Relaxed structures from a DFT study of these cases:
- methoxo(methyl)bis(methylcyclopentadienyl)hafnium adsorbed on a full inhibitor layer of pyridine (bound by pyridine → C5H4N* + ½ H2; 4.7 per nm²) on bare W(110)
- the reaction Hf(MeCp)2Me(OMe) → C14H19HfO* + H* (by C-H scission; Hf(MeCp)2Me(OMe) = methoxo(methyl)bis(methylcyclopentadienyl)hafnium) at a full inhibitor layer of pyridine (bound by pyridine → C5H4N* + ½ H2; 4.7 per nm²) on bare W(110)
- the reaction [C5H4N]* + Hf(MeCp)2Me(OMe) → Me* + [C5H4N]Hf(MeCp)2(OMe)* (Hf(MeCp)2Me(OMe) = methoxo(methyl)bis(methylcyclopentadienyl)hafnium) at a full inhibitor layer of pyridine (bound by pyridine → C5H4N* + ½ H2; 4.7 per nm²) on bare W(110)
- the reaction Hf(MeCp)2Me(OMe) → Hf(MeCp)2(OMe)* + Me* (Hf(MeCp)2Me(OMe) = methoxo(methyl)bis(methylcyclopentadienyl)hafnium) at a full inhibitor layer of pyridine (bound by pyridine → C5H4N* + ½ H2; 4.7 per nm²) on bare W(110)
- methoxo(methyl)bis(methylcyclopentadienyl)hafnium adsorbed on a full inhibitor layer of pyridine (bound by pyridine → C5H4N* + ½ H2; 4.7 per nm²), less one molecule per cell, on bare W(110)
- the reaction [C5H4N]* + Hf(MeCp)2Me(OMe) → Me* + [C5H4N]Hf(MeCp)2(OMe)* (Hf(MeCp)2Me(OMe) = methoxo(methyl)bis(methylcyclopentadienyl)hafnium) at a full inhibitor layer of pyridine (bound by pyridine → C5H4N* + ½ H2; 4.7 per nm²), less one molecule per cell, on bare W(110)
- the reaction Hf(MeCp)2Me(OMe) → C14H19HfO* + H* (by C-H scission; Hf(MeCp)2Me(OMe) = methoxo(methyl)bis(methylcyclopentadienyl)hafnium) at a full inhibitor layer of pyridine (bound by pyridine → C5H4N* + ½ H2; 4.7 per nm²), less one molecule per cell, on bare W(110)
- the reaction Hf(MeCp)2Me(OMe) → Hf(MeCp)2(OMe)* + Me* (Hf(MeCp)2Me(OMe) = methoxo(methyl)bis(methylcyclopentadienyl)hafnium) at a full inhibitor layer of pyridine (bound by pyridine → C5H4N* + ½ H2; 4.7 per nm²), less one molecule per cell, on bare W(110)

They can include metastable forms and reference structures, such as a clean host or a free molecule. Learned potentials proposed many of the starting structures, and made any amorphous part.

A slab (C44H44HfN6OW84), relaxed in r2SCAN+rVV10 with the first 42 atoms held:
180
Lattice="12.9382 0 0 -5.9863 11.47 0 0 0 30" pbc="T T F"
W 3.862 0.273 6
W 11.586 0.819 6
W 6.373 1.365 6
W 1.159 1.912 6
W 8.883 2.458 6
W 3.669 3.004 6
W -1.545 3.55 6
W 6.179 4.096 6
W 0.965 4.643 6
W 8.69 5.189 6
W 3.476 5.735 6
W -1.738 6.281 6
W 5.986 6.827 6
W 0.772 7.374 6
W 8.497 7.92 6
W 3.283 8.466 6
W -1.931 9.012 6
W 5.793 9.558 6
W 0.579 10.104 6
W -4.635 10.651 6
W 3.09 11.197 6
W 0 0 8.235
W 7.724 0.546 8.235
W 2.51 1.092 8.235
W 10.235 1.639 8.235
W 5.021 2.185 8.235
W -0.193 2.731 8.235
W 7.531 3.277 8.235
W 2.317 3.823 8.235
W 10.042 4.37 8.235
W 4.828 4.916 8.235
W -0.386 5.462 8.235
W 7.338 6.008 8.235
W 2.124 6.554 8.235
W -3.09 7.101 8.235
W 4.635 7.647 8.235
W -0.579 8.193 8.235
W 7.145 8.739 8.235
W 1.931 9.285 8.235
W -3.283 9.832 8.235
W 4.441 10.378 8.235
W -0.772 10.924 8.235
W 6.202 4.08 10.447
W 8.479 7.913 10.45
W 0.555 10.114 10.444
W -4.609 10.629 10.435
W 3.11 11.169 10.448
W 3.868 0.296 10.48
W 11.581 0.796 10.476
W 6.388 1.369 10.477
W 1.163 1.91 10.482
W 8.88 2.46 10.463
W 3.674 3.033 10.457
W -1.541 3.545 10.485
W 0.98 4.648 10.471
W 8.694 5.183 10.51
W 3.472 5.748 10.475
W -1.732 6.267 10.468
W 5.986 6.812 10.469
W 0.759 7.393 10.482
W 3.283 8.469 10.5
W -1.929 9.006 10.492
W 5.775 9.556 10.48
W 7.757 0.538 12.575
W 2.497 1.096 12.634
W 10.259 1.67 12.64
W 2.261 3.834 12.646
W -0.436 5.454 12.638
W 7.136 8.768 12.594
W -3.277 9.854 12.646
W 4.943 2.233 12.663
W -0.18 2.72 12.651
W 10.031 4.318 12.702
W 4.858 4.975 12.667
W 7.332 5.997 12.685
W 2.104 6.541 12.704
W -3.095 7.164 12.667
W 4.633 7.67 12.689
W -0.551 8.189 12.665
W 1.933 9.254 12.693
W -0.814 10.896 12.692
W -5.917 11.461 12.656
W 7.522 3.31 12.768
W 4.433 10.387 12.8
C 6.841 1.502 14.208
C -1.621 6.743 14.234
C -4.295 8.523 14.23
N 5.537 0.9 14.262
C 12.042 1.014 14.27
N 8.248 7.132 14.321
N 10.727 0.425 14.385
N 2.519 5.202 14.403
N -1.94 5.343 14.364
C 3.896 5.55 14.449
N 4.326 8.892 14.494
C 2.933 9.063 14.552
C 4.507 1.638 14.888
H 3.622 1.045 15.12
C 7.184 2.615 15.056
H -0.881 8.467 15.315
C -0.407 1.727 15.416
H 0.606 2.108 15.367
H 8.214 2.688 15.393
H 0.749 4.784 15.415
C -1.109 7.406 15.397
H -3.779 10.258 15.401
H 8.994 0.202 15.514
C 9.986 0.639 15.526
H 6.171 8.922 15.464
C -4.033 9.204 15.464
C -1.879 4.762 15.614
C 1.773 5.106 15.559
H 7.883 5.498 15.554
C 8.172 6.543 15.575
C 5.101 8.979 15.626
H 10.672 3.753 15.656
C 4.402 5.951 15.723
C 4.867 2.707 15.789
H 5.436 6.269 15.775
C 6.146 3.152 15.898
C 2.355 9.176 15.853
H 1.28 9.283 15.922
H 4.074 3.134 16.391
C 10.476 1.317 16.604
C 11.789 1.848 16.561
H 6.384 3.925 16.621
C -0.951 6.757 16.589
C -1.397 5.415 16.706
C 8.42 7.22 16.726
C -4.136 8.587 16.677
C 2.299 5.402 16.776
H -1.288 10.279 16.768
H 1.563 0.447 16.909
C 3.644 5.858 16.855
C 4.545 9.123 16.86
H 6.566 0.697 17.045
H 2.059 2.145 17.045
C 3.134 9.192 16.977
H -0.74 2.364 17.423
H -0.535 7.28 17.44
H 9.849 1.43 17.479
C 1.973 1.199 17.595
H -3.946 9.144 17.587
C -0.621 10.386 17.611
H -1.386 4.902 17.661
H 1.681 5.311 17.66
H 8.327 6.698 17.67
H 5.189 9.173 17.73
H 4.072 6.113 17.819
C 0.352 11.391 17.764
H 2.668 9.288 17.953
O 3.21 0.813 18.082
H 1.24 1.349 18.401
H 5.986 2.635 18.652
C -0.653 9.623 18.803
H -1.307 8.788 19.006
C 0.969 11.236 19.038
H 9.054 0.096 19.25
H 8.093 1.576 19.18
H -4.934 10.677 19.303
Hf 4.484 0.384 19.462
C 8.11 0.554 19.56
C 5.444 2.42 19.578
H 4.655 3.176 19.675
C 0.351 10.137 19.671
H -4.228 9.208 19.988
C -4.563 10.22 20.222
H 6.135 2.566 20.415
H 8.107 0.599 20.651
H 1.825 1.654 20.651
H 0.591 9.765 20.657
C -3.462 11.017 20.844
H 7.528 10.133 20.908
C 2.567 0.956 21.013
C -2.286 10.495 21.43
H -2.022 9.448 21.467
C 3.752 1.291 21.7
C 4.464 0.098 21.952
H 4.073 2.286 21.962
H 5.417 0.019 22.453

A slab (C44H44HfN6OW84), relaxed in r2SCAN+rVV10 with the first 42 atoms held:
180
Lattice="12.9382 0 0 -5.9863 11.47 0 0 0 30" pbc="T T F"
W 3.862 0.273 6
W 11.586 0.819 6
W 6.373 1.365 6
W 1.159 1.912 6
W 8.883 2.458 6
W 3.669 3.004 6
W -1.545 3.55 6
W 6.179 4.096 6
W 0.965 4.643 6
W 8.69 5.189 6
W 3.476 5.735 6
W -1.738 6.281 6
W 5.986 6.827 6
W 0.772 7.374 6
W 8.497 7.92 6
W 3.283 8.466 6
W -1.931 9.012 6
W 5.793 9.558 6
W 0.579 10.104 6
W -4.635 10.651 6
W 3.09 11.197 6
W 0 0 8.235
W 7.724 0.546 8.235
W 2.51 1.092 8.235
W 10.235 1.639 8.235
W 5.021 2.185 8.235
W -0.193 2.731 8.235
W 7.531 3.277 8.235
W 2.317 3.823 8.235
W 10.042 4.37 8.235
W 4.828 4.916 8.235
W -0.386 5.462 8.235
W 7.338 6.008 8.235
W 2.124 6.554 8.235
W -3.09 7.101 8.235
W 4.635 7.647 8.235
W -0.579 8.193 8.235
W 7.145 8.739 8.235
W 1.931 9.285 8.235
W -3.283 9.832 8.235
W 4.441 10.378 8.235
W -0.772 10.924 8.235
W 3.666 3.026 10.45
W 0.552 10.115 10.442
W -4.608 10.624 10.436
W 3.112 11.168 10.437
W 3.872 0.287 10.484
W 11.582 0.805 10.465
W 6.393 1.368 10.471
W 1.16 1.904 10.468
W 8.885 2.462 10.457
W -1.538 3.55 10.483
W 6.181 4.087 10.501
W 0.987 4.652 10.467
W 8.69 5.181 10.518
W 3.484 5.754 10.483
W -1.732 6.271 10.469
W 5.984 6.812 10.479
W 0.747 7.401 10.462
W 8.478 7.905 10.455
W 3.276 8.46 10.502
W -1.935 9.005 10.494
W 5.764 9.561 10.461
W 7.777 0.514 12.553
W 2.489 1.086 12.632
W 10.275 1.665 12.638
W -0.174 2.705 12.642
W 2.254 3.816 12.57
W -0.389 5.465 12.643
W 7.118 8.758 12.587
W 4.899 2.236 12.692
W 10.067 4.316 12.706
W 4.864 4.954 12.723
W 7.365 5.982 12.735
W 2.095 6.533 12.709
W -3.111 7.167 12.679
W -0.557 8.198 12.668
W 1.921 9.256 12.684
W -3.276 9.871 12.657
W -0.821 10.898 12.698
W -5.923 11.452 12.651
W 7.572 3.317 12.791
W 4.656 7.646 12.75
W 4.439 10.393 12.772
C 6.918 1.394 14.228
C -1.603 6.747 14.226
N 5.585 0.897 14.295
C 12.061 0.965 14.287
C 8.439 8.423 14.254
N 10.72 0.429 14.371
N -1.835 5.325 14.351
N 8.36 6.98 14.384
N 2.808 5.776 14.514
C 4.18 6.152 14.465
N 4.28 9.017 14.504
C 2.884 9.075 14.559
C 4.591 1.782 14.774
C 4.967 3.195 14.823
C 7.322 2.571 14.967
C 6.351 3.563 15.136
H 3.715 1.363 15.259
H 4.196 3.809 15.264
H -0.978 8.513 15.319
H 0.672 1.913 15.445
H 8.309 2.641 15.407
C -1.077 7.429 15.376
C -4.223 9.168 15.45
H -4.238 10.249 15.367
H 8.982 0.195 15.491
C 9.986 0.604 15.525
C -0.357 1.577 15.478
H 6.114 9.161 15.469
H -1.875 3.678 15.614
C -1.587 4.719 15.568
H 1.222 4.99 15.6
H 8.498 5.325 15.639
C 8.559 6.407 15.626
C 5.044 9.115 15.636
H 6.534 4.443 15.737
C 2.256 5.307 15.668
C 4.86 6.221 15.699
H 5.884 6.576 15.687
H 1.212 9.082 15.925
C 2.292 9.065 15.856
C -0.766 6.768 16.531
H -1.192 11.006 16.469
C 10.495 1.218 16.63
C 11.839 1.678 16.623
C -1.059 5.383 16.632
H 2.576 0.216 16.744
C 8.785 7.141 16.747
C -4.076 8.559 16.665
C 2.968 5.293 16.844
C 4.286 5.785 16.875
C 4.477 9.12 16.876
H 7.013 0.91 17.048
C 3.067 9.053 16.984
H 2.045 1.871 17.11
C -0.574 10.869 17.345
H -0.353 7.309 17.375
C 2.232 0.882 17.548
H 9.871 1.318 17.508
H -0.667 2.111 17.518
H -0.9 4.842 17.558
H -3.943 9.155 17.561
C 6.583 0.123 17.652
H 5.571 2.837 17.688
H 2.491 4.914 17.741
H 8.905 6.628 17.692
H 4.85 5.796 17.8
H 5.112 9.164 17.752
H 1.277 0.491 17.92
H 2.596 9.025 17.96
C -0.805 9.948 18.396
H -1.632 9.256 18.462
O 3.165 0.986 18.568
C 5.731 2.73 18.767
H 6.803 2.875 18.944
C 1.116 11.116 18.887
H 3.252 11.162 19.024
H 5.207 3.557 19.258
C 0.25 10.089 19.331
Hf 4.879 0.741 19.412
C 8.365 0.089 19.551
H 8.457 1.177 19.559
H 0.366 9.525 20.245
H 1.451 1.258 20.592
H 2.431 11.208 20.582
H -4.302 11.009 20.909
H 3.521 2.975 21.216
C 1.882 0.541 21.292
C 3.998 2.028 21.42
C 3.345 0.779 21.462
C 5.385 1.825 21.647
H 6.141 2.594 21.664
H -1.824 10.2 21.744
C -1.645 11.263 21.667
C 5.596 0.446 21.817
H 0.557 11.436 22.005
H 1.36 0.641 22.247

A slab (C30H24N6W84), relaxed in r2SCAN+rVV10 with the first 42 atoms held:
144
Lattice="12.9382 0 0 -5.9863 11.47 0 0 0 25" pbc="T T F"
W 3.862 0.273 6
W 11.586 0.819 6
W 6.373 1.365 6
W 1.159 1.912 6
W 8.883 2.458 6
W 3.669 3.004 6
W -1.545 3.55 6
W 6.179 4.096 6
W 0.965 4.643 6
W 8.69 5.189 6
W 3.476 5.735 6
W -1.738 6.281 6
W 5.986 6.827 6
W 0.772 7.374 6
W 8.497 7.92 6
W 3.283 8.466 6
W -1.931 9.012 6
W 5.793 9.558 6
W 0.579 10.104 6
W -4.635 10.651 6
W 3.09 11.197 6
W 0 0 8.235
W 7.724 0.546 8.235
W 2.51 1.092 8.235
W 10.235 1.639 8.235
W 5.021 2.185 8.235
W -0.193 2.731 8.235
W 7.531 3.277 8.235
W 2.317 3.823 8.235
W 10.042 4.37 8.235
W 4.828 4.916 8.235
W -0.386 5.462 8.235
W 7.338 6.008 8.235
W 2.124 6.554 8.235
W -3.09 7.101 8.235
W 4.635 7.647 8.235
W -0.579 8.193 8.235
W 7.145 8.739 8.235
W 1.931 9.285 8.235
W -3.283 9.832 8.235
W 4.441 10.378 8.235
W -0.772 10.924 8.235
W 3.668 3.026 10.449
W 0.554 10.115 10.443
W -4.609 10.625 10.434
W 3.112 11.169 10.44
W 3.872 0.287 10.481
W 11.582 0.805 10.466
W 6.391 1.368 10.471
W 1.159 1.903 10.465
W 8.883 2.465 10.461
W -1.539 3.55 10.483
W 6.181 4.089 10.502
W 0.986 4.651 10.462
W 8.691 5.181 10.517
W 3.486 5.755 10.485
W -1.732 6.271 10.468
W 5.984 6.812 10.478
W 0.747 7.399 10.461
W 8.478 7.905 10.455
W 3.277 8.461 10.506
W -1.935 9.004 10.492
W 5.763 9.561 10.466
W 7.772 0.526 12.557
W 2.489 1.081 12.628
W 10.273 1.669 12.644
W -0.17 2.7 12.642
W 2.256 3.812 12.56
W -0.381 5.465 12.644
W 7.123 8.761 12.592
W 4.894 2.239 12.692
W 10.07 4.313 12.706
W 4.859 4.958 12.732
W 7.366 5.984 12.728
W 2.099 6.53 12.713
W -3.104 7.164 12.675
W 4.668 7.651 12.749
W -0.553 8.199 12.666
W 1.92 9.26 12.678
W -3.278 9.866 12.653
W -0.824 10.897 12.692
W -5.925 11.452 12.65
W 7.566 3.316 12.791
W 4.426 10.408 12.784
C 6.888 1.393 14.231
C -1.6 6.741 14.224
N 5.56 0.887 14.292
C 12.098 0.954 14.308
C 8.464 8.429 14.255
N 10.741 0.461 14.385
N -1.826 5.317 14.351
N 8.361 6.986 14.374
C 4.202 6.176 14.479
N 4.298 9.004 14.501
C 2.911 9.174 14.545
N 2.822 5.868 14.55
C 4.546 1.759 14.762
C 4.919 3.178 14.833
C 7.282 2.567 14.982
C 6.298 3.539 15.17
H 3.682 1.32 15.255
H 4.143 3.795 15.266
H -1.005 8.515 15.315
H 8.264 2.641 15.431
C -1.096 7.432 15.379
H -4.162 10.241 15.39
H 8.981 0.325 15.482
C 10.005 0.675 15.531
C -0.296 1.525 15.51
H 0.748 1.818 15.49
H 6.133 9.082 15.48
C -4.183 9.158 15.458
H -1.827 3.663 15.607
C -1.569 4.713 15.568
H 8.47 5.317 15.611
C 8.547 6.398 15.611
C 5.061 9.12 15.636
H 1.208 5.2 15.671
C 2.253 5.475 15.722
C 4.898 6.253 15.703
H 5.935 6.563 15.672
H 6.475 4.42 15.771
C 2.315 9.307 15.834
H 1.238 9.419 15.879
C -0.807 6.78 16.544
C 10.536 1.245 16.649
C -1.073 5.388 16.64
C 11.903 1.636 16.656
C 8.785 7.119 16.737
C -4.045 8.534 16.666
C 2.968 5.472 16.895
C 4.31 5.896 16.899
C 4.491 9.24 16.866
C 3.08 9.3 16.969
H -0.428 7.326 17.399
H 9.912 1.359 17.526
H -0.584 2.026 17.562
H -0.913 4.848 17.566
H -3.881 9.114 17.566
H 8.902 6.597 17.679
H 5.124 9.297 17.742
H 2.474 5.166 17.809
H 4.876 5.934 17.823
H 2.614 9.382 17.945

A slab (C30H24N6W84), relaxed in r2SCAN+rVV10 with the first 42 atoms held:
144
Lattice="12.9382 0 0 -5.9863 11.47 0 0 0 25" pbc="T T F"
W 3.862 0.273 6
W 11.586 0.819 6
W 6.373 1.365 6
W 1.159 1.912 6
W 8.883 2.458 6
W 3.669 3.004 6
W -1.545 3.55 6
W 6.179 4.096 6
W 0.965 4.643 6
W 8.69 5.189 6
W 3.476 5.735 6
W -1.738 6.281 6
W 5.986 6.827 6
W 0.772 7.374 6
W 8.497 7.92 6
W 3.283 8.466 6
W -1.931 9.012 6
W 5.793 9.558 6
W 0.579 10.104 6
W -4.635 10.651 6
W 3.09 11.197 6
W 0 0 8.235
W 7.724 0.546 8.235
W 2.51 1.092 8.235
W 10.235 1.639 8.235
W 5.021 2.185 8.235
W -0.193 2.731 8.235
W 7.531 3.277 8.235
W 2.317 3.823 8.235
W 10.042 4.37 8.235
W 4.828 4.916 8.235
W -0.386 5.462 8.235
W 7.338 6.008 8.235
W 2.124 6.554 8.235
W -3.09 7.101 8.235
W 4.635 7.647 8.235
W -0.579 8.193 8.235
W 7.145 8.739 8.235
W 1.931 9.285 8.235
W -3.283 9.832 8.235
W 4.441 10.378 8.235
W -0.772 10.924 8.235
W 6.202 4.081 10.445
W 8.477 7.913 10.448
W 0.557 10.113 10.444
W -4.608 10.629 10.431
W 3.868 0.294 10.478
W 11.582 0.797 10.477
W 6.39 1.369 10.476
W 1.163 1.909 10.48
W 8.881 2.461 10.465
W 3.674 3.034 10.454
W -1.541 3.545 10.486
W 0.979 4.647 10.472
W 8.694 5.183 10.509
W 3.472 5.747 10.474
W -1.732 6.267 10.468
W 5.985 6.812 10.469
W 0.759 7.392 10.482
W 3.284 8.471 10.502
W -1.929 9.005 10.491
W 5.775 9.556 10.482
W 3.111 11.171 10.451
W 7.755 0.546 12.577
W 2.5 1.091 12.629
W 10.263 1.674 12.647
W 2.26 3.829 12.648
W -0.438 5.455 12.641
W 7.135 8.766 12.592
W -3.281 9.849 12.649
W 4.943 2.236 12.655
W -0.174 2.717 12.652
W 10.032 4.316 12.704
W 4.857 4.976 12.663
W 7.33 5.998 12.678
W 2.105 6.542 12.697
W -3.095 7.164 12.668
W 4.623 7.671 12.692
W -0.552 8.187 12.666
W 1.932 9.253 12.694
W -0.815 10.894 12.686
W -5.917 11.46 12.652
W 7.517 3.311 12.771
W 4.426 10.399 12.81
C 6.826 1.502 14.213
C -1.639 6.741 14.245
C -4.287 8.539 14.24
N 5.523 0.9 14.253
C 12.081 0.984 14.296
N 8.243 7.151 14.308
N 10.743 0.451 14.399
N 2.507 5.178 14.395
N -1.925 5.333 14.37
C 3.877 5.555 14.437
N 4.327 8.906 14.494
C 2.946 9.155 14.551
C 4.482 1.641 14.861
H 3.596 1.042 15.079
C 7.157 2.614 15.066
H 0.719 1.918 15.445
H 8.185 2.694 15.407
H 0.731 4.788 15.406
C -1.194 7.425 15.425
H -1.021 8.497 15.35
H 8.978 0.351 15.492
C 9.999 0.711 15.528
C -0.322 1.614 15.472
C 1.747 5.135 15.545
H 7.85 5.496 15.506
H 6.176 8.881 15.458
C -4.097 9.212 15.493
H -3.844 10.266 15.451
H 10.774 3.71 15.643
C -1.842 4.743 15.614
C 8.119 6.546 15.551
C 5.11 8.994 15.621
C 4.37 5.995 15.704
C 4.832 2.7 15.784
H 5.405 6.312 15.757
C 2.383 9.354 15.85
C 6.112 3.137 15.911
H 1.314 9.527 15.909
H 4.029 3.132 16.369
C 10.52 1.332 16.626
C 11.875 1.751 16.616
H 6.347 3.902 16.644
C -1.057 6.784 16.622
C -1.425 5.416 16.721
C 8.296 7.218 16.717
C -4.277 8.589 16.694
C 2.253 5.497 16.752
C 3.598 5.955 16.828
C 4.57 9.199 16.852
C 3.165 9.35 16.971
H 9.89 1.475 17.495
H -0.62 2.19 17.503
H -0.724 7.327 17.498
H 1.623 5.446 17.63
H -4.155 9.141 17.619
H -1.403 4.896 17.671
H 8.162 6.689 17.652
H 5.219 9.245 17.717
H 4.012 6.259 17.783
H 2.721 9.5 17.949

A slab (C44H44HfN6OW84), relaxed in r2SCAN+rVV10 with the first 42 atoms held:
180
Lattice="12.9382 0 0 -5.9863 11.47 0 0 0 30" pbc="T T F"
W 3.862 0.273 6
W 11.586 0.819 6
W 6.373 1.365 6
W 1.159 1.912 6
W 8.883 2.458 6
W 3.669 3.004 6
W -1.545 3.55 6
W 6.179 4.096 6
W 0.965 4.643 6
W 8.69 5.189 6
W 3.476 5.735 6
W -1.738 6.281 6
W 5.986 6.827 6
W 0.772 7.374 6
W 8.497 7.92 6
W 3.283 8.466 6
W -1.931 9.012 6
W 5.793 9.558 6
W 0.579 10.104 6
W -4.635 10.651 6
W 3.09 11.197 6
W 0 0 8.235
W 7.724 0.546 8.235
W 2.51 1.092 8.235
W 10.235 1.639 8.235
W 5.021 2.185 8.235
W -0.193 2.731 8.235
W 7.531 3.277 8.235
W 2.317 3.823 8.235
W 10.042 4.37 8.235
W 4.828 4.916 8.235
W -0.386 5.462 8.235
W 7.338 6.008 8.235
W 2.124 6.554 8.235
W -3.09 7.101 8.235
W 4.635 7.647 8.235
W -0.579 8.193 8.235
W 7.145 8.739 8.235
W 1.931 9.285 8.235
W -3.283 9.832 8.235
W 4.441 10.378 8.235
W -0.772 10.924 8.235
W 0.976 4.628 10.444
W 0.761 7.395 10.45
W 3.124 11.163 10.43
W 3.878 0.283 10.494
W 11.588 0.801 10.485
W 6.394 1.363 10.49
W 1.158 1.903 10.489
W 8.883 2.445 10.452
W 3.657 3.016 10.467
W -1.543 3.548 10.482
W 6.181 4.059 10.458
W 8.679 5.185 10.486
W 3.472 5.727 10.466
W -1.748 6.288 10.461
W 5.996 6.825 10.49
W 8.502 7.944 10.477
W 3.303 8.464 10.477
W -1.911 9.019 10.48
W 5.81 9.55 10.469
W 0.573 10.11 10.47
W -4.614 10.633 10.455
W 7.848 0.499 12.612
W 10.242 1.634 12.623
W -0.394 5.469 12.608
W 7.313 6.012 12.62
W 2.114 6.595 12.614
W 4.653 7.637 12.642
W 2.427 1.124 12.663
W 4.905 2.221 12.721
W -0.244 2.8 12.713
W 2.248 3.857 12.691
W 9.978 4.405 12.662
W 4.864 4.899 12.686
W -3.104 7.132 12.656
W -0.586 8.215 12.654
W 1.878 9.261 12.685
W -3.252 9.909 12.726
W 4.448 10.35 12.738
W -0.818 10.937 12.712
W 6.89 11.443 12.664
W 7.558 3.317 12.758
W 7.123 8.688 12.756
C 7.007 1.477 14.225
C 3.844 5.998 14.221
C -1.348 6.46 14.242
N 2.545 5.364 14.321
N -2.64 5.807 14.337
N 5.687 0.956 14.355
N 11.414 1.892 14.437
C 12.338 0.84 14.52
C 1.786 2.592 14.506
H 1.955 1.484 14.662
C -3.887 9.425 14.719
C 2.416 9.899 14.664
N 7.771 8.937 14.844
N 3.766 10.133 14.782
C 4.75 1.864 14.876
C 7.438 2.667 14.933
C 5.093 3.279 14.872
H 0.803 2.729 14.972
C 6.486 3.692 15.078
H 2.48 3.071 15.2
H 10.46 3.507 15.338
H 4.346 3.917 15.328
H 3.877 1.458 15.365
H 8.432 2.722 15.353
C 4.301 6.695 15.388
H 5.327 7.035 15.361
C -0.886 7.158 15.409
H 0.09 7.627 15.359
C 11.124 2.674 15.531
H 0.844 5.008 15.471
H 8.672 5.299 15.533
C 1.802 5.516 15.476
C 9.621 5.825 15.545
H 6.678 4.598 15.642
C -0.058 0.585 15.817
H 0.586 9.722 15.767
C 1.662 9.839 15.849
H -2.162 10.085 15.8
C -3.175 9.71 15.904
H -5.309 11.267 15.908
C 4.354 10.239 15.977
H 5.417 10.41 15.969
H 6.222 8.345 16.07
C 7.235 8.716 16.052
C 2.238 6.245 16.541
C 3.532 6.829 16.511
H 6.7 0.937 16.642
C -1.573 7.115 16.59
C -2.812 6.416 16.659
C 11.627 2.408 16.769
C -0.423 1.315 16.915
C 2.271 9.927 17.09
C 7.904 8.992 17.231
C -3.744 9.516 17.151
C 3.647 10.136 17.159
H 2.436 1.187 17.282
H 2.662 3.874 17.316
H 1.6 6.333 17.411
H 3.911 7.359 17.377
H -1.168 7.595 17.475
H -1.58 3.042 17.603
H 5.926 5.813 17.587
H 9.557 6.383 17.579
C 6.494 0.809 17.693
H 8.365 2.867 17.697
H -1.214 10.867 17.684
H -0.003 1.087 17.889
H 1.682 9.848 17.997
H 7.481 5.098 18.067
H -3.188 9.746 18.056
H 4.169 10.221 18.105
C 2.625 1.799 18.152
C 2.72 3.219 18.173
H 7.415 8.809 18.18
C -0.495 11.442 18.249
C 6.436 5.237 18.368
H 9.335 1.671 18.542
C 8.424 2.273 18.61
O 5.804 4.013 18.563
C 7.232 1.391 18.754
Hf 4.939 2.32 18.816
H 3.549 5.666 19.182
H 6.422 5.825 19.293
C 2.753 1.344 19.483
H 8.526 2.953 19.458
C 2.933 3.642 19.5
C 5.586 0.051 19.652
H 2.718 0.315 19.803
C 6.635 0.958 19.973
C 3.098 5.052 19.962
H 2.128 5.492 20.215
C 3.005 2.472 20.316
H -1.037 11.021 20.366
H 3.73 5.109 20.85
H 6.977 1.209 20.967
H 3.119 2.46 21.39
